Relaxed structures: C2/m NbSb2(20-1) on Fm-3m Cu(110)

2 cells of NbSb2(20-1) on 6 of Cu(110), with [010] along [001]; the film is strained by +3.7% and −2.4% in the plane and +0.0% along its normal. The learned potential PET-MAD placed the film on the substrate, for up to three pairs of terminations. DFT then relaxed up to 6 Å on each side of the interface, with the rest of the substrate held and the rest of the film rigid, and the same atoms of each slab alone.

The interface (60 Cu, 12 Nb and 24 Sb atoms), relaxed in r2SCAN+rVV10:
96
Lattice="0 3.5694 0 -15.1436 0 0 0 0 40.32" pbc="T T F"
Cu -13.878 1.783 7.115
Cu -11.354 1.783 7.115
Cu -8.83 1.783 7.115
Cu -6.306 1.783 7.115
Cu -3.782 1.783 7.115
Cu -1.258 1.783 7.115
Cu -15.14 3.568 8.25
Cu -12.616 3.568 8.25
Cu -10.092 3.568 8.25
Cu -7.568 3.568 8.25
Cu -5.044 3.568 8.25
Cu -2.52 3.568 8.25
Cu -13.877 1.785 9.548
Cu -11.353 1.785 9.548
Cu -8.829 1.785 9.548
Cu -6.305 1.785 9.548
Cu -3.781 1.785 9.548
Cu -1.257 1.785 9.548
Cu -12.618 0 10.783
Cu -10.094 0 10.783
Cu -7.57 0 10.783
Cu -5.046 0 10.783
Cu -2.523 0 10.783
Cu 0.001 0 10.783
Cu -13.882 1.785 12.021
Cu -11.358 1.785 12.021
Cu -8.834 1.785 12.021
Cu -6.31 1.785 12.021
Cu -3.786 1.785 12.021
Cu -1.262 1.785 12.021
Cu -12.634 0 13.279
Cu -10.104 0 13.258
Cu -7.558 0 13.251
Cu -5.034 0 13.301
Cu -2.522 0 13.302
Cu -0.009 0 13.299
Cu -13.894 1.785 14.548
Cu -11.373 1.785 14.51
Cu -8.828 1.785 14.469
Cu -6.287 1.785 14.526
Cu -3.78 1.785 14.583
Cu -1.27 1.785 14.557
Cu -10.095 0 15.711
Cu -7.559 0 15.699
Cu -12.637 0 15.785
Cu -5.033 0 15.846
Cu -2.522 0 15.846
Cu -0.01 0 15.83
Cu -8.836 1.785 16.948
Cu -11.358 1.785 17.002
Cu -6.291 1.785 17.04
Cu -13.887 1.785 17.08
Cu -3.797 1.785 17.148
Cu -1.248 1.785 17.085
Cu -10.033 0 18.139
Cu -7.611 0 18.09
Cu -12.629 0 18.249
Cu -2.458 0.001 18.349
Cu -5.062 0 18.411
Cu -0.007 0.001 18.377
Sb -14.383 1.786 20.147
Sb -3.464 1.786 20.061
Sb -11.132 0.002 20.325
Sb -6.827 0.002 20.405
Nb -1.401 0.002 21.059
Nb -8.964 1.787 21.105
Nb -4.446 0.002 22.173
Nb -12.045 1.787 22.269
Sb -14.211 0.002 22.759
Sb -6.589 1.787 22.826
Sb -9.873 0.002 23.206
Sb -2.329 1.787 23.156
Sb -4.241 0.004 25.176
Sb -11.813 1.788 25.176
Sb -7.516 1.777 25.496
Sb -15.087 3.561 25.496
Nb -9.671 0.003 26.129
Nb -2.099 1.787 26.129
Nb -12.731 0.002 27.278
Nb -5.159 1.786 27.278
Sb -7.313 0.004 27.913
Sb -14.884 1.788 27.913
Sb -3.017 0.002 28.233
Sb -10.589 1.787 28.233
Sb -12.526 0.005 30.195
Sb -4.954 1.79 30.195
Sb -8.261 0 30.595
Sb -0.689 1.785 30.595
Nb -2.828 0.002 31.154
Nb -10.4 1.787 31.154
Nb -5.888 0.004 32.2
Nb -13.46 1.788 32.2
Sb -8.02 1.781 33.057
Sb -0.448 3.566 33.057
Sb -11.424 0.002 33.294
Sb -3.852 1.787 33.294

The strained slab of C2/m NbSb2(20-1) alone (12 Nb and 24 Sb atoms), relaxed in r2SCAN+rVV10:
36
Lattice="0 3.5694 0 -15.1436 0 0 0 0 26.88" pbc="T T F"
Sb -11.002 0 6.863
Sb -3.43 1.785 6.862
Sb -6.874 0.001 7.005
Sb -14.445 1.786 7.005
Nb -1.424 0.001 7.91
Nb -8.995 1.785 7.91
Nb -4.404 0.001 8.946
Nb -11.976 1.785 8.946
Sb -14.151 0 9.459
Sb -6.58 1.785 9.459
Sb -9.898 0.001 9.956
Sb -2.326 1.786 9.956
Sb -4.244 0.002 11.914
Sb -11.816 1.786 11.914
Sb -7.518 1.775 12.235
Sb -15.09 3.559 12.235
Nb -9.673 0.001 12.868
Nb -2.102 1.785 12.868
Nb -12.733 0 14.016
Nb -5.161 1.784 14.016
Sb -7.315 0.002 14.651
Sb -14.887 1.786 14.651
Sb -3.02 0 14.971
Sb -10.591 1.785 14.971
Sb -12.528 0.003 16.933
Sb -4.957 1.788 16.933
Sb -0.692 1.783 17.334
Sb -8.264 3.568 17.334
Nb -2.831 0 17.893
Nb -10.403 1.785 17.893
Nb -5.89 0.002 18.939
Nb -13.462 1.786 18.939
Sb -8.022 1.779 19.796
Sb -0.451 3.564 19.796
Sb -11.427 0 20.032
Sb -3.855 1.785 20.032
